Relaxed structures from a DFT study of a Si dangling bond (backed by three C) near the interface of nitrided SiO2 on the polar faces of 4H-SiC

They can include metastable forms and reference structures, such as a clean host or a free molecule. Learned potentials proposed many of the starting structures, and made any amorphous part.

A reaction's end (C83H4N13O62Si122, charge +1), relaxed in r2SCAN:
284
Lattice="11.0972 0 0 -0.4268 11.089 0 -0.4669 -0.38 26.8402" pbc="T T T"
C 7.983 0.702 0.545
C 2.024 2.06 0.713
C 3.284 7.29 0.695
C 0.206 7.949 0.687
C 10.126 2.94 0.796
C 6.339 6.516 0.755
N 5.002 1.379 0.925
C 1.212 5.06 0.865
N 8.372 8.787 0.889
N 5.403 9.568 0.867
N 2.447 10.251 0.943
N 10.54 10.972 0.899
N 7.092 3.609 0.972
N 4.19 4.286 0.974
N 9.247 5.826 1.009
Si 9.726 1.137 1.305
Si 6.678 1.903 1.348
Si 5.025 7.854 1.277
Si 1.991 8.552 1.33
Si 10.043 9.29 1.292
Si 7.101 10.009 1.251
Si 1.573 0.326 1.357
Si 3.754 2.59 1.358
Si 0.761 3.333 1.422
Si 8.774 4.137 1.428
Si 5.839 4.778 1.433
Si 2.942 5.517 1.424
Si 8.046 7.078 1.403
Si 4.136 10.759 1.358
Si -0.161 6.251 1.465
C 9.68 1.135 3.214
C 6.707 1.858 3.244
C 4.991 7.774 3.199
C 1.989 8.498 3.231
C 10.122 9.24 3.211
C 7.126 10.03 3.186
C 4.139 10.735 3.25
C 1.574 0.379 3.25
C 3.71 2.593 3.259
C 0.742 3.335 3.293
C 8.828 4.09 3.3
C 5.853 4.83 3.303
C 2.879 5.565 3.296
C -0.123 6.289 3.319
C 7.977 7.059 3.281
Si 8.834 10.488 3.841
Si 6.274 0.141 3.874
Si 3.284 0.871 3.886
Si 0.297 1.606 3.88
Si 8.404 2.355 3.886
Si 5.423 3.091 3.895
Si 2.45 3.83 3.908
Si 10.544 4.562 3.919
Si 7.554 5.33 3.919
Si 4.58 6.064 3.901
Si 1.587 6.788 3.905
Si 9.687 7.54 3.903
Si 6.696 8.299 3.856
Si 3.707 9.007 3.859
Si 0.718 9.74 3.869
C 6.273 0.14 5.782
C 3.287 0.875 5.786
C 0.297 1.609 5.777
C 8.409 2.354 5.786
C 5.429 3.096 5.789
C 2.444 3.835 5.797
C 10.545 4.571 5.804
C 7.554 5.327 5.806
C 4.576 6.065 5.794
C 1.582 6.792 5.801
C 9.684 7.538 5.796
C 6.691 8.284 5.772
C 3.707 9.005 5.773
C 0.722 9.738 5.774
C 8.833 10.482 5.755
Si 1.578 0.372 6.391
Si 9.687 1.113 6.386
Si 6.703 1.862 6.408
Si 3.724 2.602 6.404
Si 0.733 3.336 6.402
Si 8.831 4.087 6.404
Si 5.848 4.826 6.415
Si 2.872 5.564 6.408
Si -0.133 6.305 6.408
Si 7.975 7.052 6.412
Si 4.99 7.785 6.41
Si 2.003 8.515 6.414
Si 10.113 9.26 6.405
Si 7.126 10.001 6.398
Si 4.137 10.731 6.403
C 1.581 0.368 8.278
C 9.688 1.108 8.273
C 6.703 1.867 8.305
C 3.729 2.606 8.29
C 0.734 3.339 8.291
C 8.825 4.095 8.288
C 5.845 4.826 8.314
C 2.873 5.564 8.295
C -0.14 6.31 8.296
C 7.976 7.049 8.319
C 4.988 7.78 8.312
C 2.001 8.514 8.32
C 10.113 9.263 8.309
C 7.124 9.998 8.304
C 4.135 10.731 8.307
Si -0.119 -0.102 8.927
Si 7.984 0.637 8.923
Si 4.994 1.37 8.931
Si 2.032 2.081 8.883
Si 10.093 2.841 8.863
Si 7.128 3.596 8.93
Si 4.14 4.329 8.942
Si 1.16 5.096 8.887
Si 9.26 5.812 8.937
Si 6.267 6.551 8.938
Si 3.28 7.281 8.946
Si 0.288 8.025 8.946
Si 8.408 8.776 8.935
Si 5.414 9.501 8.934
Si 2.425 10.239 8.945
C 2.044 2.07 10.75
C 10.087 2.839 10.719
C -0.111 -0.096 10.841
C 7.987 0.644 10.827
C 4.991 1.371 10.833
C 7.137 3.603 10.833
C 1.163 5.107 10.755
C 5.407 9.492 10.843
C 4.145 4.331 10.86
C 9.257 5.815 10.872
C 6.266 6.552 10.856
C 3.269 7.273 10.861
C 0.274 8.019 10.863
C 8.407 8.785 10.851
C 2.419 10.232 10.865
Si 0.734 3.334 11.155
Si 9.71 1.145 11.434
Si 6.696 1.879 11.436
Si 8.865 4.058 11.437
Si 7.964 7.067 11.429
Si 7.11 10.02 11.43
Si 1.588 0.397 11.499
Si 3.702 2.602 11.461
Si 5.861 4.819 11.478
Si 2.844 5.541 11.49
Si -0.114 6.278 11.49
Si 4.967 7.763 11.471
Si 1.978 8.501 11.484
Si 10.121 9.285 11.476
Si 4.132 10.736 11.456
C 0.742 3.324 12.882
C 9.732 1.157 13.339
C 6.685 1.897 13.31
C 7.104 10.05 13.324
C 3.691 2.612 13.375
C 8.924 4.017 13.36
C 5.912 4.832 13.403
C 2.839 5.501 13.435
C 8.047 7.014 13.358
C 4.933 7.731 13.405
C 1.956 8.487 13.374
C 10.116 9.309 13.393
C 4.131 10.722 13.354
C 1.593 0.416 13.499
C -0.097 6.238 13.45
Si 0.366 1.834 13.908
Si 8.415 2.333 13.934
Si 2.22 3.731 13.899
Si -0.355 4.369 13.917
Si 7.676 5.228 13.941
Si 3.647 9.007 13.932
Si 6.237 0.199 13.951
Si 3.329 0.896 14.018
Si 5.416 3.127 14.002
Si 9.777 7.576 13.975
Si 6.529 8.434 13.964
Si 8.813 10.552 13.958
Si 4.555 5.955 14.073
Si 1.592 6.73 14.101
Si 0.72 9.752 14.084
H 7.724 7.276 14.399
C 0.745 3.291 15.208
H 6.66 8.334 15.441
O 7.975 5.437 15.544
O 3.636 0.974 15.641
O 8.394 2.177 15.572
O 3.481 8.956 15.556
O 8.535 10.718 15.587
N 6.295 0.414 15.694
O 4.569 5.691 15.71
N 9.511 7.755 15.674
N 5.377 3.109 15.76
N 0.728 9.425 15.827
N 1.652 6.8 15.876
Si 7.917 0.747 16.212
Si 5.052 1.471 16.313
H 0.73 3.263 16.296
Si 2.134 8.449 16.315
Si 9.023 6.288 16.456
O 10.396 5.425 16.706
Si -0.624 8.772 16.72
Si 5.019 4.499 16.753
Si 0.641 6.251 17.201
O 6.143 5.172 17.716
O 0.035 7.675 17.73
O 7.909 0.861 17.785
O 3.92 3.937 17.841
O 8.247 6.751 17.759
O 2.591 8.45 17.836
O 9.738 9.673 17.838
O 4.909 1.524 17.925
Si 6.895 6.343 18.541
O 1.185 5.656 18.623
O 5.992 7.68 18.686
O 0.319 0.613 18.795
Si 4 2.598 18.776
O 2.521 1.992 18.982
Si 10.022 10.465 19.224
Si 7.631 0.391 19.303
O 6.048 10.336 19.345
Si 2.488 8.857 19.387
O 2.118 10.429 19.424
Si 1.735 0.736 19.584
O 9.028 -0.211 19.8
Si 5.562 8.827 19.755
O 7.453 5.8 19.943
Si 0.698 6.372 20.047
O 3.972 8.748 19.997
O 7.417 1.748 20.145
O 10.157 6.211 20.12
O 1.445 7.834 20.102
O 4.639 2.826 20.229
O -0.368 9.795 20.556
Si 8.821 5.521 20.771
O 8.941 3.895 20.888
O 1.387 0.871 21.172
O 6.251 8.425 21.15
Si 7.928 2.713 21.36
O 1.206 5.644 21.402
Si 5.135 2.625 21.755
Si 0.205 10.664 21.832
O 6.557 3.389 21.921
O 5.44 1.077 22.15
O 8.579 6.159 22.224
O 7.583 10.428 22.154
O 8.661 1.83 22.505
Si 6.604 9.202 22.51
O 10.517 0.014 22.778
O 3.986 3.126 22.757
O 1.27 9.903 22.788
Si 8.966 0.317 23.005
Si 1.299 5.779 23.009
O 5.295 9.804 23.233
O 2.352 6.922 23.445
Si 5.275 0.235 23.525
Si 7.731 6.619 23.501
O 7.338 8.173 23.472
O 1.833 4.372 23.565
O 6.399 5.712 23.664
O -0.097 6.127 23.733
O 3.714 0.231 23.859
Si 3.189 3.662 24.048
Si 2.037 10.358 24.152
O 8.616 0 24.571
O 4.593 7.321 24.702
O 6.136 0.859 24.771
O 4.205 4.68 24.788
Si 5.3 5.864 24.83
O 8.636 6.535 24.816
Si 2.995 7.528 24.791
O 2.576 9.063 24.929
O 1.502 0.13 25.118
O 2.654 2.53 25.074
Si 10.127 6.05 25.094
O -0.055 2.158 25.204
O 8.267 2.361 25.345
Si 7.596 0.861 25.508
O 9.98 4.467 25.46
Si 1.422 1.651 25.675
Si 9.731 2.909 25.814
O 2.524 6.705 26.119
O -0.286 7.143 26.12
O 6.137 5.864 26.208
H 0.79 4.686 26.615

A reaction's end (C83H4N13O62Si122, charge +1), relaxed in HSE06:
284
Lattice="11.0972 0 0 -0.4268 11.089 0 -0.4669 -0.38 26.8402" pbc="T T T"
C 7.992 0.7 0.563
C 2.034 2.06 0.732
C 3.291 7.292 0.706
C 0.207 7.944 0.694
C 10.132 2.939 0.821
C 6.34 6.517 0.766
C 1.218 5.059 0.887
N 8.376 8.787 0.914
N 5.408 9.567 0.895
N 10.547 10.97 0.923
N 5.01 1.377 0.952
N 7.098 3.608 0.998
N 4.197 4.285 1
N 9.25 5.824 1.034
N 2.454 10.249 0.967
Si 9.733 1.134 1.326
Si 5.029 7.854 1.302
Si 1.994 8.55 1.346
Si 10.049 9.287 1.312
Si 7.106 10.008 1.274
Si 1.581 0.324 1.376
Si 6.685 1.902 1.369
Si 3.763 2.589 1.383
Si 0.769 3.332 1.442
Si 2.949 5.517 1.443
Si 8.049 7.077 1.42
Si 4.142 10.758 1.384
Si 8.778 4.136 1.451
Si 5.845 4.779 1.454
Si -0.158 6.249 1.484
C 9.687 1.134 3.23
C 4.995 7.774 3.218
C 1.995 8.498 3.245
C 10.129 9.239 3.227
C 7.131 10.03 3.204
C 1.581 0.379 3.267
C 6.713 1.857 3.261
C 3.716 2.593 3.279
C 0.75 3.334 3.31
C 8.834 4.088 3.318
C 5.858 4.83 3.321
C 2.885 5.566 3.312
C -0.117 6.289 3.336
C 7.98 7.058 3.296
C 4.144 10.734 3.271
Si 6.279 0.141 3.889
Si 3.29 0.871 3.902
Si 0.303 1.605 3.893
Si 8.41 2.353 3.899
Si 5.43 3.091 3.909
Si 2.457 3.831 3.923
Si 10.55 4.561 3.931
Si 7.559 5.33 3.932
Si 4.586 6.065 3.916
Si 1.593 6.788 3.918
Si 9.691 7.539 3.914
Si 6.701 8.3 3.87
Si 3.711 9.006 3.874
Si 0.725 9.739 3.882
Si 8.841 10.487 3.854
C 6.278 0.14 5.792
C 3.293 0.875 5.799
C 0.303 1.608 5.787
C 8.415 2.352 5.793
C 5.435 3.096 5.8
C 2.451 3.838 5.809
C 10.551 4.57 5.812
C 7.559 5.326 5.814
C 4.583 6.066 5.807
C 1.59 6.793 5.81
C 9.689 7.538 5.803
C 6.697 8.284 5.782
C 3.713 9.005 5.786
C 0.73 9.736 5.783
C 8.838 10.481 5.763
Si 1.584 0.372 6.397
Si 9.693 1.111 6.391
Si 6.71 1.862 6.415
Si 3.73 2.603 6.411
Si 0.738 3.336 6.408
Si 8.835 4.085 6.404
Si 5.855 4.827 6.423
Si 2.879 5.567 6.418
Si -0.126 6.305 6.408
Si 7.98 7.051 6.419
Si 4.997 7.786 6.418
Si 2.011 8.514 6.424
Si 10.12 9.26 6.409
Si 7.131 10.001 6.405
Si 4.144 10.731 6.412
C 1.586 0.367 8.281
C 9.693 1.106 8.274
C 6.708 1.867 8.309
C 3.735 2.607 8.293
C 0.739 3.34 8.294
C 8.829 4.091 8.28
C 5.85 4.827 8.32
C 2.882 5.568 8.305
C -0.131 6.311 8.288
C 7.982 7.047 8.32
C 4.995 7.782 8.321
C 2.01 8.512 8.331
C 10.122 9.263 8.306
C 7.129 9.998 8.306
C 4.142 10.73 8.317
Si -0.114 -0.102 8.927
Si 7.99 0.636 8.924
Si 4.999 1.372 8.932
Si 2.037 2.081 8.882
Si 10.095 2.84 8.858
Si 7.134 3.596 8.931
Si 4.146 4.329 8.945
Si 1.165 5.099 8.884
Si 9.272 5.804 8.924
Si 6.274 6.55 8.941
Si 0.291 8.023 8.943
Si 8.417 8.776 8.93
Si 5.423 9.501 8.937
Si 2.429 10.24 8.948
Si 3.293 7.284 8.956
C 2.047 2.071 10.745
C 10.086 2.839 10.709
C 1.169 5.113 10.748
C -0.108 -0.093 10.835
C 7.991 0.642 10.823
C 4.994 1.373 10.83
C 7.14 3.602 10.829
C 9.276 5.799 10.827
C 8.418 8.784 10.827
C 4.147 4.332 10.857
C 6.275 6.553 10.864
C 3.291 7.278 10.896
C 0.277 8.018 10.853
C 5.417 9.495 10.859
C 2.421 10.234 10.863
Si 0.733 3.337 11.135
Si 9.713 1.15 11.426
Si 6.701 1.877 11.432
Si 8.868 4.064 11.431
Si 8.009 7.049 11.416
Si 5 7.774 11.447
Si 7.134 10.014 11.434
Si 4.132 10.742 11.448
Si 1.587 0.402 11.496
Si 3.703 2.603 11.457
Si 5.863 4.814 11.475
Si 2.842 5.534 11.487
Si -0.118 6.277 11.481
Si 1.971 8.505 11.473
Si 10.12 9.287 11.465
C 0.728 3.329 12.86
C 9.728 1.177 13.326
C 6.684 1.879 13.302
C 8.027 7.045 13.278
C 7.118 10.026 13.319
C 4.131 10.725 13.338
C 3.686 2.618 13.368
C 8.902 4.048 13.352
C 5.907 4.819 13.39
C 2.808 5.492 13.422
C -0.124 6.248 13.436
C 1.933 8.486 13.355
C 10.105 9.316 13.376
C 1.587 0.421 13.487
C 4.953 7.714 13.534
Si 6.253 0.166 13.943
Si 0.354 1.843 13.886
Si 8.406 2.356 13.922
Si 2.197 3.725 13.882
Si -0.376 4.379 13.893
Si 7.669 5.323 13.921
Si 6.837 8.295 13.936
Si 3.587 9.051 13.904
Si 8.815 10.57 13.938
Si 3.324 0.903 14.003
Si 5.424 3.11 13.993
Si 9.702 7.58 13.954
Si 4.519 5.863 14.059
Si 1.559 6.73 14.087
Si 0.696 9.757 14.066
H 5.075 7.898 14.634
C 0.729 3.297 15.178
H 6.797 8.28 15.416
O 7.953 5.468 15.527
O 3.448 8.965 15.528
O 3.64 0.967 15.62
O 8.385 2.186 15.557
O 8.544 10.738 15.566
N 6.297 0.403 15.68
O 4.535 5.644 15.696
N 9.498 7.783 15.658
N 5.38 3.093 15.751
N 0.718 9.435 15.803
N 1.631 6.803 15.856
Si 7.919 0.753 16.191
Si 5.054 1.457 16.295
H 0.714 3.266 16.265
Si 2.102 8.448 16.295
Si 8.989 6.326 16.429
O 10.361 5.453 16.682
Si -0.633 8.785 16.695
Si 5.021 4.475 16.751
Si 0.608 6.26 17.179
O 6.131 5.184 17.698
O 8.219 6.78 17.74
O 0.034 7.693 17.703
O 7.905 0.862 17.764
O 3.935 3.915 17.847
O 2.589 8.446 17.806
O 9.769 9.698 17.825
O 4.899 1.504 17.904
Si 6.882 6.35 18.529
O 1.152 5.66 18.6
O 5.962 7.672 18.694
O 0.274 0.655 18.824
Si 3.995 2.568 18.765
O 2.508 1.979 18.948
Si 10.01 10.475 19.223
Si 7.615 0.375 19.271
O 6.022 10.334 19.304
Si 2.462 8.858 19.353
O 2.064 10.421 19.37
Si 1.713 0.739 19.569
Si 5.532 8.837 19.741
O 8.992 -0.262 19.772
O 7.451 5.803 19.924
Si 0.681 6.372 20.03
O 3.942 8.77 19.973
O 7.412 1.721 20.13
O 10.144 6.2 20.115
O 1.423 7.835 20.067
O 4.614 2.765 20.229
O -0.378 9.826 20.564
O 8.924 3.874 20.846
Si 8.81 5.5 20.753
O 6.213 8.463 21.144
O 1.414 0.874 21.164
Si 7.913 2.698 21.333
O 1.194 5.67 21.397
Si 5.128 2.603 21.751
Si 0.208 10.691 21.834
O 6.543 3.381 21.88
O 5.45 1.07 22.18
O 8.571 6.102 22.221
O 7.616 10.411 22.16
O 8.634 1.83 22.495
Si 6.617 9.203 22.506
O 10.525 0.067 22.773
O 3.993 3.115 22.76
O 1.261 9.93 22.801
Si 8.968 0.329 23.005
Si 1.297 5.777 23.004
O 5.338 9.812 23.271
O 7.351 8.143 23.429
O 1.843 4.364 23.528
Si 7.737 6.593 23.493
O 2.343 6.915 23.461
Si 5.293 0.233 23.555
O 6.404 5.698 23.688
O -0.089 6.108 23.754
O 3.732 0.211 23.883
Si 3.19 3.661 24.039
Si 2.037 10.362 24.164
O 8.618 0.013 24.57
O 4.586 7.316 24.691
O 6.143 0.864 24.801
O 4.198 4.683 24.782
Si 5.294 5.864 24.838
O 8.646 6.532 24.807
Si 2.992 7.524 24.799
O 2.557 9.054 24.93
O 1.517 0.141 25.136
O 2.649 2.544 25.076
Si 10.13 6.046 25.11
O -0.046 2.167 25.234
O 8.281 2.36 25.37
Si 7.607 0.863 25.524
O 9.981 4.471 25.493
Si 1.432 1.659 25.692
Si 9.74 2.911 25.842
O 2.546 6.718 26.144
O -0.295 7.137 26.145
O 6.107 5.873 26.228
H 0.79 4.686 26.638

A reaction's end (C83H4N13O62Si122, charge +1), relaxed in HSE06:
284
Lattice="11.0972 0 0 -0.4268 11.089 0 -0.4669 -0.38 26.8402" pbc="T T T"
C 7.99 0.7 0.562
C 2.032 2.06 0.731
C 3.289 7.291 0.706
C 0.206 7.944 0.695
C 10.131 2.938 0.82
C 6.338 6.517 0.766
C 1.216 5.058 0.886
N 8.375 8.786 0.913
N 5.407 9.566 0.894
N 10.546 10.969 0.922
N 5.008 1.377 0.951
N 7.097 3.607 0.997
N 4.196 4.284 0.999
N 9.249 5.823 1.033
N 2.452 10.249 0.966
Si 9.732 1.133 1.326
Si 5.028 7.854 1.302
Si 1.993 8.549 1.347
Si 10.047 9.287 1.312
Si 7.105 10.007 1.274
Si 1.579 0.324 1.376
Si 6.684 1.902 1.369
Si 3.761 2.588 1.382
Si 0.767 3.331 1.442
Si 2.947 5.516 1.442
Si 8.047 7.076 1.42
Si 4.141 10.758 1.383
Si 8.777 4.135 1.451
Si 5.844 4.777 1.454
Si -0.16 6.248 1.484
C 9.685 1.133 3.23
C 4.994 7.773 3.217
C 1.993 8.496 3.244
C 10.127 9.238 3.226
C 7.13 10.029 3.203
C 1.579 0.379 3.267
C 6.712 1.856 3.26
C 3.714 2.591 3.277
C 0.747 3.333 3.31
C 8.832 4.087 3.318
C 5.857 4.829 3.32
C 2.883 5.565 3.311
C -0.119 6.287 3.336
C 7.979 7.057 3.296
C 4.143 10.733 3.269
Si 6.277 0.14 3.888
Si 3.288 0.87 3.902
Si 0.301 1.604 3.894
Si 8.408 2.352 3.9
Si 5.428 3.089 3.908
Si 2.455 3.829 3.923
Si 10.549 4.56 3.932
Si 7.558 5.329 3.931
Si 4.584 6.063 3.915
Si 1.591 6.787 3.917
Si 9.69 7.538 3.914
Si 6.699 8.299 3.869
Si 3.71 9.005 3.873
Si 0.723 9.738 3.882
Si 8.839 10.486 3.854
C 6.276 0.138 5.792
C 3.29 0.874 5.797
C 0.301 1.608 5.788
C 8.413 2.351 5.794
C 5.433 3.093 5.798
C 2.448 3.835 5.808
C 10.55 4.569 5.813
C 7.558 5.325 5.814
C 4.581 6.064 5.804
C 1.588 6.791 5.809
C 9.688 7.538 5.803
C 6.695 8.283 5.781
C 3.711 9.004 5.783
C 0.728 9.736 5.782
C 8.837 10.48 5.763
Si 1.582 0.371 6.398
Si 9.691 1.11 6.393
Si 6.707 1.86 6.416
Si 3.728 2.601 6.411
Si 0.737 3.335 6.41
Si 8.834 4.084 6.406
Si 5.852 4.823 6.42
Si 2.876 5.564 6.415
Si -0.128 6.304 6.41
Si 7.979 7.05 6.416
Si 4.994 7.785 6.416
Si 2.008 8.514 6.422
Si 10.119 9.259 6.409
Si 7.129 10 6.404
Si 4.141 10.73 6.411
C 1.584 0.366 8.282
C 9.69 1.106 8.277
C 6.706 1.864 8.31
C 3.733 2.605 8.294
C 0.737 3.339 8.297
C 8.827 4.09 8.284
C 5.847 4.822 8.314
C 2.878 5.564 8.3
C -0.133 6.311 8.292
C 7.982 7.046 8.316
C 4.992 7.779 8.314
C 2.006 8.513 8.326
C 10.12 9.262 8.309
C 7.127 9.997 8.305
C 4.139 10.729 8.313
Si -0.116 -0.103 8.929
Si 7.987 0.634 8.924
Si 4.997 1.369 8.934
Si 2.035 2.08 8.883
Si 10.094 2.84 8.862
Si 7.131 3.595 8.931
Si 4.143 4.328 8.944
Si 1.164 5.098 8.887
Si 9.27 5.805 8.925
Si 6.271 6.546 8.932
Si 3.287 7.28 8.949
Si 0.292 8.023 8.947
Si 8.415 8.775 8.927
Si 5.418 9.499 8.933
Si 2.429 10.238 8.949
C 2.045 2.07 10.748
C 10.084 2.839 10.715
C -0.109 -0.093 10.838
C 7.989 0.642 10.83
C 4.991 1.369 10.833
C 7.138 3.601 10.83
C 1.165 5.113 10.753
C 9.274 5.801 10.837
C 6.274 6.546 10.839
C 8.415 8.783 10.83
C 5.413 9.489 10.843
C 4.146 4.331 10.857
C 3.276 7.272 10.869
C 0.278 8.02 10.861
C 2.422 10.232 10.865
Si 0.732 3.338 11.14
Si 9.713 1.149 11.43
Si 6.696 1.878 11.434
Si 8.865 4.063 11.434
Si 7.996 7.045 11.4
Si 7.122 10.012 11.414
Si 1.589 0.4 11.498
Si 3.702 2.603 11.457
Si 5.862 4.818 11.472
Si 2.843 5.539 11.489
Si -0.118 6.281 11.488
Si 4.98 7.755 11.455
Si 1.981 8.502 11.482
Si 10.122 9.286 11.467
Si 4.134 10.734 11.453
C 0.731 3.335 12.865
C 9.726 1.176 13.332
C 6.683 1.886 13.306
C 8 7.06 13.303
C 7.107 10.017 13.339
C 4.132 10.717 13.347
C 3.685 2.617 13.368
C 8.902 4.053 13.357
C 5.904 4.831 13.391
C 2.824 5.506 13.43
C -0.133 6.258 13.448
C 4.97 7.726 13.44
C 1.967 8.487 13.37
C 10.111 9.317 13.382
C 1.588 0.421 13.489
Si 6.697 8.273 13.7
Si 6.237 0.178 13.945
Si 0.359 1.846 13.89
Si 8.405 2.359 13.923
Si 2.207 3.737 13.884
Si -0.373 4.384 13.899
Si 7.656 5.316 13.924
Si 3.666 9.003 13.929
Si 8.818 10.565 13.942
Si 3.327 0.897 14.002
Si 5.416 3.125 13.992
Si 9.691 7.594 13.962
Si 4.548 5.939 14.064
Si 1.566 6.735 14.089
Si 0.719 9.75 14.065
C 0.733 3.301 15.181
O 7.95 5.481 15.529
O 3.637 0.97 15.623
O 8.387 2.191 15.56
O 3.489 8.934 15.551
O 8.521 10.731 15.568
N 6.292 0.411 15.684
O 4.563 5.678 15.701
N 9.463 7.801 15.67
H 6.366 8.327 15.702
H 7.138 8.364 15.705
N 5.372 3.105 15.75
N 0.731 9.422 15.804
N 1.635 6.798 15.863
Si 7.911 0.764 16.193
Si 5.046 1.47 16.295
H 0.719 3.269 16.269
Si 2.126 8.44 16.292
Si 8.995 6.321 16.437
Si 5.018 4.491 16.746
O 10.367 5.454 16.676
Si -0.622 8.787 16.699
Si 0.616 6.26 17.182
O 6.133 5.178 17.709
O 8.217 6.774 17.745
O 0.018 7.683 17.706
O 7.902 0.865 17.767
O 3.93 3.929 17.843
O 2.575 8.447 17.814
O 9.779 9.707 17.823
O 4.898 1.518 17.905
Si 6.882 6.342 18.541
O 1.152 5.661 18.606
O 5.969 7.673 18.692
O 0.284 0.66 18.826
Si 3.996 2.584 18.766
O 2.513 1.988 18.96
Si 10.017 10.482 19.224
Si 7.617 0.378 19.275
O 6.027 10.331 19.305
Si 2.461 8.861 19.36
O 2.073 10.427 19.386
Si 1.72 0.746 19.577
Si 5.535 8.835 19.744
O 8.998 -0.256 19.769
O 7.451 5.802 19.935
Si 0.681 6.373 20.035
O 3.945 8.765 19.973
O 7.412 1.722 20.134
O 10.144 6.2 20.12
O 1.421 7.838 20.075
O 4.622 2.784 20.227
O -0.375 9.83 20.564
Si 8.813 5.5 20.762
O 8.927 3.874 20.854
O 6.215 8.458 21.146
O 1.412 0.88 21.171
Si 7.915 2.697 21.339
O 1.194 5.669 21.4
Si 5.128 2.608 21.751
Si 0.209 10.692 21.837
O 6.546 3.381 21.888
O 5.446 1.073 22.174
O 8.574 6.105 22.227
O 7.618 10.409 22.157
O 8.638 1.827 22.497
Si 6.617 9.202 22.507
O 10.525 0.06 22.778
O 3.992 3.118 22.758
O 1.264 9.93 22.8
Si 8.968 0.324 23.007
Si 1.296 5.777 23.008
O 5.336 9.814 23.265
O 7.349 8.145 23.434
O 1.842 4.365 23.531
Si 7.737 6.595 23.499
O 2.341 6.917 23.462
Si 5.292 0.236 23.551
O 6.404 5.698 23.689
O -0.091 6.109 23.755
O 3.732 0.214 23.881
Si 3.19 3.662 24.04
Si 2.038 10.363 24.164
O 8.615 0.008 24.57
O 4.586 7.316 24.688
O 6.144 0.865 24.797
O 4.199 4.682 24.782
Si 5.293 5.864 24.839
O 8.646 6.534 24.812
Si 2.992 7.525 24.799
O 2.56 9.056 24.93
O 1.516 0.141 25.134
O 2.649 2.542 25.075
Si 10.129 6.046 25.113
O -0.046 2.167 25.233
O 8.281 2.357 25.368
Si 7.606 0.861 25.524
O 9.978 4.47 25.492
Si 1.431 1.659 25.692
Si 9.739 2.91 25.842
O 2.546 6.718 26.143
O -0.294 7.136 26.145
O 6.106 5.874 26.228
H 0.788 4.684 26.637
